Relaxed point defects in InSiTe3 (R-3)

Each is one defect in a periodic cell, named by the atoms that it adds and removes. Nearby atoms may have rearranged, and its site needn't be the most stable one. Unless it was free, the lattice is the bulk crystal's, which may come from another functional.

In in place of one Si atom (In11Si9Te30, charge +1), loosely relaxed in r2SCAN+rVV10:
50
Lattice="0 -8.1708 -7.2175 10.6142 -6.1281 0 -3.5381 -10.2136 7.2175" pbc="T T T"
In 7.072 -12.228 -7.167
In 0.032 -8.127 -5.8
Te 2.307 -12.204 -5.374
Te 9.355 -16.635 -5.332
Te 5.94 -14.27 -5.278
Te 5.888 -10.202 -5.334
Te 2.708 -8.231 -5.338
Te 9.252 -12.008 -5.204
Te 4.751 -16.291 -1.957
Te 8.199 -18.395 -1.909
Te 1.217 -14.328 -1.926
Te 8.299 -14.3 -1.945
Te 4.66 -12.23 -1.93
Te 1.178 -10.171 -1.896
Te 8.246 -10.13 -1.877
Te 1.143 -6.165 -1.919
Te 4.779 -8.216 -1.841
Si 3.564 -18.375 -1.208
Si -0.014 -12.266 -1.17
Si 7.064 -12.243 -1.171
Si 3.539 -6.144 -1.141
In 7.089 -16.307 -0.063
In 3.579 -14.291 -0.057
In 0.005 -4.121 -0.074
In 0.068 -16.347 -0.011
In 3.49 -10.221 0.01
In -0.017 -8.18 0
In 7.03 -20.391 0.064
In 7.036 -8.231 0.115
Si 3.556 -18.348 1.115
Si -0.023 -12.277 1.142
Si 7.061 -12.257 1.146
Si 3.537 -6.135 1.179
Te 5.948 -18.286 1.875
Te 2.391 -16.25 1.865
Te -1.222 -14.376 1.882
Te 5.886 -14.348 1.856
Te 2.38 -12.29 1.876
Te -1.235 -10.202 1.894
Te 5.766 -10.249 1.94
Te 2.321 -8.213 1.9
Te -1.161 -6.191 1.909
Te -2.314 -12.284 5.23
Te 1.219 -14.292 5.315
Te 4.777 -12.306 5.308
Te 1.165 -10.216 5.252
Te 4.649 -16.346 5.376
Te -2.341 -8.112 5.389
Si 7.074 -16.374 5.952
In 0.052 -12.26 7.136

In in place of one Si atom (In11Si9Te30, charge -1), loosely relaxed in r2SCAN+rVV10:
50
Lattice="0 -8.1708 -7.2175 10.6142 -6.1281 0 -3.5381 -10.2136 7.2175" pbc="T T T"
In 7.117 -12.254 -7.188
In 3.523 -10.186 -7.198
In 0.015 -8.153 -5.766
Te 5.895 -10.232 -5.351
Te 5.932 -14.275 -5.257
Te 2.316 -12.234 -5.275
Te 9.324 -16.617 -5.198
Te 9.26 -12.001 -5.193
Te 2.683 -8.18 -5.232
Te 8.19 -18.425 -1.857
Te 4.73 -16.292 -1.922
Te 1.206 -14.334 -1.893
Te 8.291 -14.313 -1.905
Te 4.668 -12.258 -1.896
Te 1.179 -10.176 -1.877
Te 1.142 -6.129 -1.857
Te 8.234 -10.137 -1.835
Te 4.795 -8.19 -1.817
Si 3.544 -18.383 -1.182
Si -0.014 -12.271 -1.142
Si 7.071 -12.244 -1.143
Si 3.546 -6.125 -1.104
In -0.003 -16.377 0.023
In 7.069 -16.33 -0.033
In 3.552 -14.297 -0.012
In 3.533 -10.219 0.001
In -0.001 -8.192 0.018
In -0.014 -4.076 0.042
In 7.062 -20.441 0.081
In 7.099 -8.168 0.136
Si 3.549 -18.361 1.129
Si -0.01 -12.28 1.17
Si 7.077 -12.26 1.169
Si 3.538 -6.129 1.207
Te 5.946 -18.306 1.888
Te 2.381 -16.265 1.88
Te -1.176 -14.367 1.925
Te 5.894 -14.344 1.883
Te 2.396 -12.254 1.895
Te -1.223 -10.204 1.906
Te 5.801 -10.233 1.936
Te 2.347 -8.23 1.908
Te -1.131 -6.2 1.895
Te -2.328 -12.293 5.342
Te 4.774 -12.278 5.307
Te 1.144 -10.208 5.298
Te 4.663 -16.363 5.377
Te 1.203 -14.252 5.379
Te -2.355 -8.123 5.366
Si 7.073 -16.346 6.127

In in place of one Te atom (In11Si10Te29, charge +1), loosely relaxed in r2SCAN+rVV10:
50
Lattice="0 -8.1708 -7.2175 10.6142 -6.1281 0 -3.5381 -10.2136 7.2175" pbc="T T T"
Si 0.25 -8.06 -5.658
Te 2.353 -12.175 -5.401
Te 5.808 -10.282 -5.415
Te 5.927 -14.304 -5.303
Te 9.296 -12.186 -5.297
Te 9.495 -16.356 -5.219
In 3.123 -8.454 -4.634
Te 1.268 -14.188 -2.086
Te 8.139 -18.401 -1.961
Te 4.632 -16.264 -1.921
Te 8.27 -14.308 -1.946
Te 4.675 -12.23 -1.939
Te 1.179 -10.116 -1.909
Te 8.238 -10.126 -1.884
Te 4.812 -8.207 -1.869
Te 1.135 -6.094 -1.944
Si -0.066 -12.208 -1.256
Si 3.474 -18.388 -1.22
Si 7.072 -12.234 -1.179
Si 3.527 -6.163 -1.18
In 0.062 -16.082 -0.341
In 7.043 -16.34 -0.088
In 6.963 -20.423 0.009
In 3.555 -14.229 -0.039
In 3.537 -10.211 -0.034
In -0.042 -8.127 -0.038
In 7.159 -4.188 -0.049
In -0.059 -4.039 0.026
In 7.211 -8.187 0.176
Si 3.468 -18.392 1.099
Si -0.045 -12.263 1.063
Si 7.037 -12.259 1.136
Si 3.554 -6.134 1.133
Te 2.107 -16.38 1.817
Te -1.231 -14.38 1.786
Te 2.353 -12.265 1.829
Te -1.268 -10.209 1.849
Te 2.303 -8.206 1.839
Te 5.86 -18.336 1.859
Te 5.86 -14.37 1.854
Te 5.822 -10.196 1.904
Te -1.164 -6.136 1.877
Te 1.333 -14.417 5.191
Te 4.706 -12.268 5.236
Te 1.053 -10.232 5.279
Te 4.83 -16.435 5.435
Te -2.327 -12.251 5.426
Te -2.421 -8.142 5.369
Si 7.166 -16.332 6.438
In 0.158 -12.522 6.931

In in place of one Te atom (In11Si10Te29, charge +3), relaxed in r2SCAN+rVV10:
50
Lattice="0 -8.1708 -7.2175 10.6142 -6.1281 0 -3.5381 -10.2136 7.2175" pbc="T T T"
Si 0.413 -8.141 -5.767
Te 2.395 -12.227 -5.506
Te 5.419 -10.119 -5.366
Te 6.027 -14.25 -5.33
Te 9.54 -12.289 -5.188
Te -0.818 -10.302 -5.138
In 3.094 -8.183 -4.604
Te 1.301 -14.121 -2.132
Te 4.634 -8.256 -2.054
Te 4.704 -12.186 -1.967
Te 1.16 -6.136 -1.985
Te 8.102 -18.387 -1.911
Te 8.265 -14.325 -1.898
Te 1.16 -10.117 -1.87
Te 8.225 -10.107 -1.85
Te 4.622 -16.287 -1.839
Si -0.085 -12.202 -1.238
Si 3.55 -6.157 -1.244
Si 3.394 -18.37 -1.117
Si 7.083 -12.239 -1.147
In 0.047 -16.042 -0.501
In 3.589 -14.116 -0.118
In 7.226 -4.278 -0.051
In 0.011 -4.137 -0.086
In 7.025 -16.343 0.001
In 3.509 -10.216 -0.025
In -0.057 -8.164 0.017
In 6.991 -20.374 0.1
In 7.48 -8.236 0.356
Si -0.028 -12.251 1.081
Si 3.629 -6.156 1.065
Si 3.33 -18.36 1.201
Si 7.053 -12.255 1.171
Te 1.821 -16.402 1.827
Te -1.221 -14.363 1.788
Te 2.379 -12.291 1.837
Te 2.374 -8.196 1.843
Te 5.819 -14.344 1.883
Te -1.27 -10.217 1.894
Te 5.845 -10.154 1.908
Te -1.136 -6.108 1.887
Te 5.738 -18.359 1.952
Te 1.44 -14.481 5.116
Te 1.058 -10.227 5.174
Te -2.312 -12.322 5.269
Te -2.454 -8.082 5.316
Te 4.659 -12.302 5.432
Te 4.937 -16.484 5.518
Si -3.267 -10.239 6.315
In 0.162 -12.568 6.718

In in place of one Te atom (In11Si10Te29, charge -1), loosely relaxed in r2SCAN+rVV10:
50
Lattice="0 -8.1708 -7.2175 10.6142 -6.1281 0 -3.5381 -10.2136 7.2175" pbc="T T T"
Si -0.031 -8.178 -5.845
In 2.579 -8.14 -5.596
Te 5.917 -14.298 -5.387
Te 9.348 -16.438 -5.31
Te 2.267 -12.334 -5.293
Te 9.266 -12.23 -5.307
Te 5.973 -10.262 -5.312
Te 4.689 -8.182 -2.016
Te 1.106 -6.146 -1.96
Te 8.212 -18.434 -1.89
Te 4.753 -16.307 -1.912
Te 1.213 -14.353 -1.854
Te 8.287 -14.343 -1.921
Te 4.674 -12.263 -1.94
Te 1.168 -10.192 -1.926
Te 8.254 -10.175 -1.936
Si 3.527 -18.391 -1.187
Si 7.076 -12.256 -1.197
Si 3.496 -6.129 -1.193
Si -0.014 -12.266 -1.137
In 3.52 -10.225 -0.064
In 7.104 -20.499 0.048
In 7.083 -16.372 -0.016
In 3.63 -14.29 -0.011
In 7.095 -8.175 -0.035
In -0.003 -8.143 -0.014
In 0.004 -4.031 -0.048
In 3.498 -2.086 -0.001
In 0.234 -16.25 0.138
Si 3.569 -18.397 1.131
Si 7.1 -12.239 1.114
Si 3.514 -6.17 1.12
Si 0.002 -12.216 1.179
Te 5.837 -10.18 1.835
Te 2.354 -8.269 1.844
Te 5.985 -18.394 1.852
Te 5.936 -14.305 1.893
Te 2.419 -12.267 1.88
Te -1.206 -10.129 1.896
Te -1.118 -6.08 1.855
Te 2.576 -16.247 1.992
Te -1.169 -14.284 1.956
Te 4.674 -16.34 5.34
Te 1.123 -14.214 5.33
Te -2.488 -12.283 5.251
Te 4.79 -12.269 5.285
Te 1.15 -10.19 5.281
Te -2.343 -8.198 5.449
Si 7.039 -16.367 6.251
In 3.521 -14.269 7.14

In in place of one Te atom (In11Si10Te29, charge -3), loosely relaxed in r2SCAN+rVV10:
50
Lattice="0 -8.1708 -7.2175 10.6142 -6.1281 0 -3.5381 -10.2136 7.2175" pbc="T T T"
Si 0.2 -8.103 -5.954
Te 9.483 -16.362 -5.384
Te 9.311 -12.249 -5.377
Te 5.925 -14.255 -5.309
Te 2.235 -12.322 -5.264
Te 5.962 -10.239 -5.345
In 2.733 -8.222 -4.818
Te 1.17 -6.166 -1.95
Te 8.239 -18.377 -1.905
Te 4.771 -16.313 -1.93
Te 8.306 -14.333 -1.927
Te 4.647 -12.267 -1.93
Te 1.198 -10.227 -1.897
Te 8.245 -10.174 -1.918
Te 1.091 -14.461 -1.832
Te 4.815 -8.176 -1.845
Si 3.527 -18.4 -1.232
Si 7.061 -12.263 -1.203
Si 0.003 -12.316 -1.125
Si 3.561 -6.096 -1.143
In 3.464 -14.388 -0.072
In 0.07 -3.989 -0.105
In 7.141 -20.5 0.027
In -0.191 -20.164 0.003
In 7.073 -16.37 -0.009
In 3.553 -10.239 -0.009
In 0.02 -8.139 -0.007
In -0.141 -16.638 0.064
In 7.141 -8.122 0.058
Si 3.552 -18.383 1.083
Si 7.093 -12.276 1.107
Si -0.012 -12.261 1.188
Si 3.53 -6.132 1.168
Te 5.968 -18.395 1.827
Te 5.861 -14.33 1.832
Te 2.425 -12.316 1.846
Te -1.121 -6.069 1.83
Te 2.487 -16.292 1.936
Te 5.894 -10.204 1.88
Te -1.188 -10.136 1.877
Te 2.373 -8.251 1.855
Te -1.194 -14.302 1.975
Te -2.509 -12.23 5.133
Te 1.233 -10.248 5.06
Te -2.455 -8.126 5.211
Te 4.837 -12.252 5.27
Te 4.633 -16.328 5.357
Te 1.085 -14.155 5.373
Si 7.038 -16.304 6.151
In 3.51 -14.221 7.134

In in place of one Te atom (In11Si10Te29, charge +2, atomic moments summing to 0.6 μB), relaxed in r2SCAN+rVV10:
50
Lattice="0 -8.1708 -7.2175 10.6142 -6.1281 0 -3.5381 -10.2136 7.2175" pbc="T T T"
Si 0.235 -8.12 -5.778
Te 2.368 -12.174 -5.453
Te 5.672 -10.202 -5.381
Te 5.971 -14.3 -5.304
Te 9.58 -16.397 -5.207
Te 9.423 -12.214 -5.233
In 3.078 -8.284 -4.593
Te 1.302 -14.16 -2.099
Te 1.166 -6.128 -1.96
Te 8.143 -18.395 -1.942
Te 4.647 -16.275 -1.892
Te 8.285 -14.315 -1.92
Te 4.689 -12.218 -1.932
Te 1.181 -10.113 -1.893
Te 8.249 -10.133 -1.879
Te 4.771 -8.239 -1.911
Si 3.458 -18.381 -1.192
Si -0.055 -12.206 -1.245
Si 7.081 -12.242 -1.157
Si 3.554 -6.166 -1.199
In 0.075 -16.07 -0.406
In 7.053 -16.34 -0.055
In 6.997 -20.392 0.036
In 3.575 -14.203 -0.046
In 3.53 -10.216 -0.013
In -0.036 -8.153 0
In 7.173 -4.185 0.02
In -0.028 -4.091 -0.025
In 7.272 -8.207 0.189
Si 3.438 -18.376 1.128
Si -0.023 -12.264 1.074
Si 3.587 -6.129 1.113
Si 7.056 -12.265 1.159
Te 2.044 -16.379 1.816
Te -1.206 -14.391 1.777
Te 2.375 -12.267 1.845
Te 5.833 -18.352 1.894
Te 5.862 -14.372 1.875
Te -1.265 -10.224 1.873
Te 5.843 -10.186 1.914
Te 2.339 -8.19 1.853
Te -1.14 -6.131 1.886
Te 1.392 -14.447 5.168
Te 1.061 -10.229 5.23
Te -2.322 -12.294 5.334
Te 4.695 -12.291 5.32
Te -2.421 -8.111 5.334
Te 4.842 -16.419 5.461
Si 7.23 -16.351 6.314
In 0.161 -12.538 6.833

In in place of one Te atom (In11Si10Te29, charge -2, atomic moments summing to 0.6 μB), loosely relaxed in r2SCAN+rVV10:
50
Lattice="0 -8.1708 -7.2175 10.6142 -6.1281 0 -3.5381 -10.2136 7.2175" pbc="T T T"
Si 0.158 -8.109 -5.913
Te 9.458 -16.38 -5.362
Te 9.27 -12.242 -5.375
Te 5.91 -14.256 -5.303
Te 2.237 -12.274 -5.275
Te 5.924 -10.239 -5.344
In 2.73 -8.176 -4.782
Te 8.227 -18.405 -1.898
Te 4.792 -16.301 -1.92
Te 1.153 -14.418 -1.901
Te 8.315 -14.33 -1.927
Te 4.657 -12.251 -1.932
Te 1.195 -10.219 -1.891
Te 8.24 -10.16 -1.912
Te 1.156 -6.163 -1.949
Te 4.812 -8.159 -1.846
Si 3.569 -18.391 -1.223
Si 7.069 -12.258 -1.2
Si 0.002 -12.319 -1.149
Si 3.548 -6.082 -1.146
In -0.02 -16.574 -0.078
In 3.511 -14.35 -0.068
In 0.051 -4.009 -0.096
In 7.095 -20.494 0.038
In -0.175 -20.136 0.006
In 7.098 -16.367 -0.018
In 3.558 -10.218 -0.014
In 0.015 -8.151 -0.004
In 7.122 -8.129 0.074
Si 3.559 -18.407 1.093
Si 7.077 -12.271 1.11
Si -0.003 -12.311 1.166
Si 3.52 -6.107 1.166
Te 5.886 -14.354 1.84
Te 2.424 -12.315 1.849
Te -1.137 -6.105 1.841
Te 5.963 -18.379 1.857
Te 2.382 -16.329 1.875
Te -1.188 -14.396 1.916
Te -1.187 -10.195 1.883
Te 5.871 -10.205 1.891
Te 2.362 -8.232 1.851
Te 1.271 -10.22 5.063
Te -2.472 -12.225 5.171
Te 4.831 -12.265 5.269
Te -2.407 -8.151 5.28
Te 4.638 -16.337 5.351
Te 1.079 -14.143 5.367
Si 7.029 -16.323 6.188
In 3.478 -14.25 7.134

Si in place of one In atom (In9Si11Te30, charge +1), relaxed in r2SCAN+rVV10:
50
Lattice="0 -8.1708 -7.2175 10.6142 -6.1281 0 -3.5381 -10.2136 7.2175" pbc="T T T"
Si 0.007 -8.181 -6.058
Te 9.415 -16.398 -5.317
Te 5.911 -14.333 -5.289
Te 9.384 -12.25 -5.303
Te 2.307 -12.201 -5.305
Te 5.901 -10.252 -5.332
Te 2.408 -8.138 -5.316
Te 8.2 -18.4 -1.906
Te 4.706 -16.285 -1.925
Te 1.227 -14.258 -1.929
Te 4.709 -12.296 -1.916
Te 8.283 -10.16 -1.886
Te 4.761 -8.218 -1.882
Te 8.463 -14.32 -1.803
Te 1.107 -10.021 -1.79
Te 1.055 -6.284 -1.774
Si 3.547 -18.391 -1.172
Si 7.113 -12.254 -1.155
Si -0.019 -12.212 -1.157
Si 3.516 -6.163 -1.128
In 7.058 -20.452 0.004
In 0.013 -20.393 0.016
In 7.047 -16.359 -0.034
In 0.004 -16.32 -0.025
In 3.524 -14.309 0
In 3.582 -10.239 -0.007
Si 0.011 -8.169 0.003
In 7.085 -8.162 0.015
In 0.002 -4.055 -0.007
In 7.059 -4.096 -0.001
Si 3.556 -18.376 1.144
Si 7.086 -12.295 1.155
Si 0.018 -12.219 1.153
Si 3.505 -6.119 1.182
Te -1.136 -10.044 1.786
Te 2.188 -8.203 1.784
Te -1.062 -6.272 1.782
Te 5.971 -18.385 1.885
Te 2.316 -16.314 1.894
Te 5.876 -14.372 1.876
Te -1.195 -14.3 1.889
Te 2.426 -12.244 1.883
Te 5.91 -10.203 1.927
Te 4.659 -16.346 5.326
Te 1.135 -14.28 5.328
Te -2.294 -12.285 5.304
Te 4.745 -12.304 5.302
Te 1.138 -10.202 5.311
Te -2.351 -8.135 5.328
Si 7.069 -16.357 6.063

Si in place of one In atom (In9Si11Te30, charge -1), relaxed in r2SCAN+rVV10:
50
Lattice="0 -8.1708 -7.2175 10.6142 -6.1281 0 -3.5381 -10.2136 7.2175" pbc="T T T"
In 3.55 -10.23 -7.203
Si 0.005 -8.181 -6.042
Te 9.441 -16.41 -5.317
Te 5.938 -14.31 -5.293
Te 2.36 -12.226 -5.304
Te 9.397 -12.23 -5.309
Te 5.9 -10.244 -5.323
Te 2.415 -8.16 -5.318
Te 8.2 -18.399 -1.906
Te 4.727 -16.29 -1.906
Te 1.208 -14.312 -1.917
Te 8.317 -14.314 -1.943
Te 4.667 -12.236 -1.89
Te 8.267 -10.161 -1.878
Te 1.143 -10.128 -1.916
Te 4.784 -8.18 -1.906
Te 1.122 -6.187 -1.883
Si 3.551 -18.385 -1.166
Si 7.083 -12.258 -1.156
Si -0.004 -12.226 -1.172
Si 3.518 -6.146 -1.149
In 7.149 -16.294 -0.05
In 7.089 -20.418 0.019
In 0.009 -16.33 -0.014
In 3.541 -14.277 -0.018
In 3.459 -10.162 -0.021
Si -0.006 -8.154 -0.031
In 7.074 -8.191 0.043
In 0.011 -4.167 0.023
In 7.065 -4.11 0.01
Si 3.563 -18.38 1.147
Si -0.005 -12.224 1.136
Si 7.086 -12.249 1.152
Si 3.522 -6.155 1.161
Te 5.966 -18.35 1.881
Te 2.338 -16.31 1.889
Te -1.177 -14.328 1.88
Te 5.885 -14.343 1.867
Te 2.394 -12.258 1.883
Te -1.216 -10.158 1.881
Te 5.828 -10.19 1.9
Te 2.254 -8.187 1.868
Te -1.127 -6.155 1.908
Te 4.681 -16.363 5.341
Te 1.192 -14.272 5.336
Te -2.318 -12.321 5.344
Te 4.763 -12.299 5.322
Te 1.138 -10.227 5.325
Te -2.347 -8.152 5.336
Si 7.083 -16.369 6.081

Si in place of one Te atom (In10Si11Te29, charge +2), loosely relaxed in r2SCAN+rVV10:
50
Lattice="0 -8.1708 -7.2175 10.6142 -6.1281 0 -3.5381 -10.2136 7.2175" pbc="T T T"
Si 10.313 -14.311 -6.253
Te 5.929 -14.243 -5.352
Te 9.319 -16.393 -5.319
Te 9.362 -12.219 -5.31
Te 2.348 -12.033 -5.33
Te 6.016 -10.207 -5.157
Te 8.238 -18.437 -1.854
Te 1.299 -14.326 -1.946
Te 8.329 -14.312 -1.872
Te 4.713 -12.209 -1.859
Te 1.199 -10.196 -1.855
Te 4.594 -8.198 -1.892
Te 1.065 -6.085 -1.871
Te 4.851 -16.273 -1.826
Te 8.26 -10.118 -1.826
Si 3.722 -18.385 -1.098
Si 0.028 -12.301 -1.132
Si 7.113 -12.242 -1.101
Si 3.458 -6.078 -1.144
In 0.465 -16.334 -0.036
In 7.206 -16.328 0.047
In 3.677 -14.243 0.027
In 0.024 -8.179 0.028
In 6.906 -8.241 0.032
In 0.423 -20.394 0.13
In 7.141 -20.441 0.074
Si -1.616 -18.409 0.15
In 3.491 -10.21 0.07
In -0.028 -4.104 0.085
Si 3.703 -18.39 1.229
Si 0.047 -12.375 1.18
Si 7.106 -12.227 1.215
Si 3.507 -6.016 1.168
Te -1.106 -14.544 1.851
Te 5.989 -14.356 1.944
Te 2.448 -12.313 1.923
Te 2.344 -8.12 1.935
Te 6.092 -18.375 1.975
Te 2.405 -16.366 1.994
Te -1.115 -10.276 1.966
Te 5.807 -10.203 1.986
Te -1.108 -6.176 1.969
Te 4.247 -16.348 5.055
Te 1.379 -10.259 5.249
Te 1.048 -14.17 5.295
Te 4.83 -12.349 5.373
Te -2.387 -12.08 5.474
Te -2.361 -8.38 5.498
Si 6.519 -16.358 5.892
In 3.491 -14.293 7.19

Si in place of one Te atom (In10Si11Te29, charge +4), loosely relaxed in r2SCAN+rVV10:
50
Lattice="0 -8.1708 -7.2175 10.6142 -6.1281 0 -3.5381 -10.2136 7.2175" pbc="T T T"
In 7.005 -12.217 -7.154
In 3.938 -10.343 -6.928
Si 10.278 -14.378 -6.313
Te 9.335 -16.431 -5.366
Te 5.936 -14.273 -5.341
Te 9.467 -12.275 -5.333
Te 2.289 -12.109 -5.31
Te 6.022 -10.237 -5.033
Te 1.352 -14.228 -2.006
Te 8.209 -18.437 -1.881
Te 8.295 -14.33 -1.915
Te 4.706 -12.217 -1.876
Te 1.171 -10.142 -1.903
Te 8.262 -10.13 -1.852
Te 4.617 -8.168 -1.934
Te 1.076 -6.103 -1.923
Te 4.762 -16.297 -1.775
Si 0.016 -12.251 -1.178
Si 3.461 -6.062 -1.165
Si 7.106 -12.25 -1.122
Si 3.659 -18.383 -0.941
Si -1.71 -18.602 -0.133
In 7.141 -20.412 0.045
In 7.193 -16.325 0.045
In 3.479 -10.211 0.008
In 6.849 -8.303 0.027
In -0.003 -8.188 -0.01
In -0.049 -4.178 0.023
In 0.621 -15.992 0.056
In 3.761 -14.186 0.088
Si 0.062 -12.322 1.141
Si 3.509 -6.056 1.146
Si 7.117 -12.226 1.2
Si 3.686 -18.389 1.381
Te -1.098 -14.491 1.842
Te 2.444 -12.257 1.932
Te -1.116 -10.25 1.945
Te 2.345 -8.157 1.9
Te -1.093 -6.181 1.941
Te 6.109 -18.402 1.997
Te 6.019 -14.347 1.972
Te 5.792 -10.222 1.992
Te 2.505 -16.293 2.138
Te 4.284 -16.339 5.186
Te -2.415 -12.2 5.245
Te 1.062 -14.131 5.315
Te 4.737 -12.334 5.435
Te -2.256 -8.378 5.437
Te 1.205 -10.161 5.574
Si 6.662 -16.375 5.695

Si in place of one Te atom (In10Si11Te29, charge -2), relaxed in r2SCAN+rVV10:
50
Lattice="0 -8.1708 -7.2175 10.6142 -6.1281 0 -3.5381 -10.2136 7.2175" pbc="T T T"
In 3.363 -10.005 -7.081
Si 0.239 -8.157 -6.096
Te 9.505 -16.351 -5.407
Te 9.45 -12.275 -5.374
Te 5.952 -14.284 -5.316
Te 2.258 -12.302 -5.25
Te 5.948 -10.267 -5.335
Si 2.462 -8.174 -5.344
Te 8.241 -18.385 -1.892
Te 4.756 -16.309 -1.906
Te 8.306 -14.336 -1.921
Te 4.649 -12.273 -1.903
Te 1.21 -10.205 -1.906
Te 8.257 -10.182 -1.92
Te 4.777 -8.162 -1.896
Te 1.159 -6.152 -1.922
Te 1.11 -14.451 -1.806
Si 3.527 -18.394 -1.192
Si 7.067 -12.269 -1.188
Si 0.018 -12.289 -1.13
Si 3.553 -6.092 -1.134
In 0.057 -4.031 -0.079
In 3.551 -22.414 -0.027
In 7.137 -20.478 0.008
In 7.072 -16.365 -0.006
In 3.48 -14.372 -0.014
In 3.559 -10.21 -0.017
In 0.025 -8.155 -0.006
In 7.126 -8.139 0.006
In -0.173 -16.582 0.125
Si 3.548 -18.388 1.121
Si 7.088 -12.271 1.123
Si 0.007 -12.252 1.184
Si 3.541 -6.129 1.179
Te -1.122 -6.096 1.844
Te 5.961 -18.396 1.857
Te 2.368 -16.325 1.918
Te -1.187 -14.306 1.95
Te 5.871 -14.34 1.859
Te 2.431 -12.273 1.877
Te 5.9 -10.185 1.879
Te -1.194 -10.149 1.883
Te 2.371 -8.241 1.879
Te -2.398 -12.262 5.175
Te 1.174 -10.221 5.22
Te -2.397 -8.118 5.21
Te 4.632 -16.317 5.328
Te 4.808 -12.262 5.292
Te 1.089 -14.127 5.44
Si 7.057 -16.322 6.029

Si in place of one Te atom (In10Si11Te29, charge +1, atomic moments summing to 0.6 μB), loosely relaxed in r2SCAN+rVV10:
50
Lattice="0 -8.1708 -7.2175 10.6142 -6.1281 0 -3.5381 -10.2136 7.2175" pbc="T T T"
Si 10.409 -14.302 -6.295
Te 9.374 -16.366 -5.342
Te 5.935 -14.248 -5.338
Te 9.404 -12.242 -5.334
Te 2.315 -12.104 -5.274
Te 6.041 -10.212 -5.165
Te 8.256 -18.429 -1.852
Te 1.234 -14.4 -1.874
Te 8.334 -14.314 -1.864
Te 4.693 -12.218 -1.852
Te 4.597 -8.191 -1.88
Te 1.085 -6.106 -1.867
Te 4.864 -16.283 -1.822
Te 1.205 -10.213 -1.842
Te 8.259 -10.136 -1.84
Si 3.7 -18.393 -1.125
Si 0.035 -12.314 -1.108
Si 7.098 -12.249 -1.109
Si 3.473 -6.065 -1.12
In 7.176 -20.473 0.048
In 3.634 -14.281 0.022
In 0.034 -8.165 0.044
In 6.943 -8.22 0.019
In 0.008 -4.063 0.041
Si -1.529 -18.373 0.06
In 0.373 -16.399 0.087
In 7.192 -16.339 0.055
In 3.497 -10.211 0.084
In 0.332 -20.345 0.228
Si 3.695 -18.388 1.2
Si 0.042 -12.348 1.204
Si 7.106 -12.233 1.205
Si 3.511 -6.038 1.191
Te -1.135 -14.471 1.914
Te 5.963 -14.345 1.94
Te 2.454 -12.32 1.926
Te -1.107 -6.132 1.945
Te 6.084 -18.387 1.953
Te 2.439 -16.352 2.001
Te -1.112 -10.236 1.956
Te 5.837 -10.192 1.974
Te 2.355 -8.141 1.953
Te 4.231 -16.338 5.101
Te 1.387 -10.266 5.215
Te -2.455 -12.114 5.349
Te 1.014 -14.117 5.36
Te 4.848 -12.343 5.371
Te -2.425 -8.376 5.363
Si 6.537 -16.36 5.867
In 3.486 -14.27 7.196

Si in place of one Te atom (In10Si11Te29, charge -1, atomic moments summing to 0.4 μB), relaxed in r2SCAN+rVV10:
50
Lattice="0 -8.1708 -7.2175 10.6142 -6.1281 0 -3.5381 -10.2136 7.2175" pbc="T T T"
In 3.453 -10.151 -7.065
Si 0.135 -8.163 -6.057
Si 2.439 -8.148 -5.645
Te 9.485 -16.379 -5.368
Te 5.955 -14.293 -5.33
Te 2.267 -12.3 -5.273
Te 9.423 -12.255 -5.34
Te 5.962 -10.281 -5.31
Te 8.229 -18.397 -1.9
Te 4.73 -16.31 -1.901
Te 8.299 -14.34 -1.921
Te 4.657 -12.269 -1.902
Te 1.206 -10.195 -1.908
Te 8.255 -10.18 -1.927
Te 4.757 -8.174 -1.925
Te 1.155 -6.167 -1.938
Te 1.164 -14.405 -1.822
Si 3.505 -18.393 -1.176
Si 7.072 -12.268 -1.186
Si 0.007 -12.272 -1.14
Si 3.542 -6.113 -1.144
In 0.025 -4.051 -0.089
In 7.102 -20.466 0.006
In 7.07 -16.365 -0.016
In 3.539 -14.332 0.009
In 3.554 -10.212 -0.019
In 0.016 -8.162 -0.009
In 7.12 -8.158 -0.001
In -0.03 -16.396 0.12
Si 3.537 -18.386 1.139
Si 7.093 -12.262 1.127
Si 0.007 -12.236 1.174
Si 3.544 -6.146 1.169
Te -1.115 -6.095 1.843
Te 5.951 -18.392 1.861
Te 2.391 -16.298 1.948
Te -1.195 -14.299 1.934
Te 5.896 -14.336 1.879
Te 2.418 -12.259 1.895
Te 5.889 -10.181 1.877
Te -1.209 -10.149 1.888
Te 2.364 -8.244 1.88
Te -2.376 -12.278 5.225
Te 4.654 -16.332 5.324
Te 4.774 -12.266 5.293
Te 1.113 -10.219 5.311
Te -2.376 -8.12 5.282
Te 1.115 -14.165 5.418
Si 7.07 -16.337 6.058
In 3.552 -14.268 7.187

Te in place of one In atom (In9Si10Te31, charge -1), relaxed in r2SCAN+rVV10:
50
Lattice="0 -8.1708 -7.2175 10.6142 -6.1281 0 -3.5381 -10.2136 7.2175" pbc="T T T"
In 7.085 -12.255 -7.181
Si 0.008 -8.161 -6.072
Te 9.45 -16.362 -5.3
Te 5.932 -14.297 -5.255
Te 2.335 -12.209 -5.318
Te 9.43 -12.211 -5.316
Te 5.875 -10.231 -5.322
Te 2.411 -8.144 -5.332
Te 8.226 -14.303 -2.058
Te 8.242 -18.463 -2.009
Te 4.687 -16.315 -1.999
Te 1.253 -14.31 -1.906
Te 4.687 -12.245 -1.898
Te 1.209 -10.186 -1.927
Te 8.28 -10.175 -1.883
Te 4.739 -8.212 -1.886
Te 1.172 -6.084 -1.944
Si 3.543 -18.375 -1.153
Si -0.016 -12.262 -1.178
Si 7.081 -12.246 -1.157
Si 3.547 -6.138 -1.129
In 7.041 -16.366 -0.071
In 0.031 -20.419 -0.003
In 7.068 -20.397 -0.022
In 0.005 -16.339 -0.025
In 3.578 -14.324 0.003
In 3.539 -10.216 0.011
Te -0.11 -8.199 0.031
In 7.093 -8.158 0.017
In 0.008 -4.073 -0.005
Si 0.007 -12.255 1.137
Si 3.552 -18.37 1.16
Si 7.057 -12.271 1.162
Si 3.539 -6.123 1.187
Te 5.932 -18.416 1.931
Te 2.305 -16.319 1.907
Te -1.19 -14.332 1.875
Te 5.869 -14.325 1.927
Te 2.399 -12.251 1.892
Te 5.863 -10.189 1.907
Te -1.249 -10.245 1.992
Te 2.38 -8.201 1.972
Te -1.152 -6.099 1.965
Te 4.684 -16.339 5.32
Te 1.225 -14.29 5.341
Te -2.293 -12.289 5.305
Te 4.716 -12.291 5.324
Te 1.137 -10.216 5.32
Te -2.349 -8.138 5.317
Si 7.083 -16.355 6.053
